Relaxed surfaces of AuTa2Re (P4/nmm)

Miller indices refer to the conventional cell with roughly a = 3.2 Å, c = 13.1 Å. A slab's termination, or an adsorbate's site, needn't be the most stable one. Unless it was free, the lattice is the bulk crystal's, which may come from another functional.

A (001) slab (2 Au, 2 Re and 4 Ta atoms), relaxed in r2SCAN:
8
Lattice="3.2584 0 0 0 3.2584 0 0 0 25.9578" pbc="T T F"
Au 2.444 2.444 7.348
Ta 0.815 0.815 8.995
Re 2.444 2.444 10.568
Ta 0.815 0.815 12.107
Ta 2.444 2.444 13.851
Re 0.815 0.815 15.39
Ta 2.444 2.444 16.963
Au 0.815 0.815 18.61
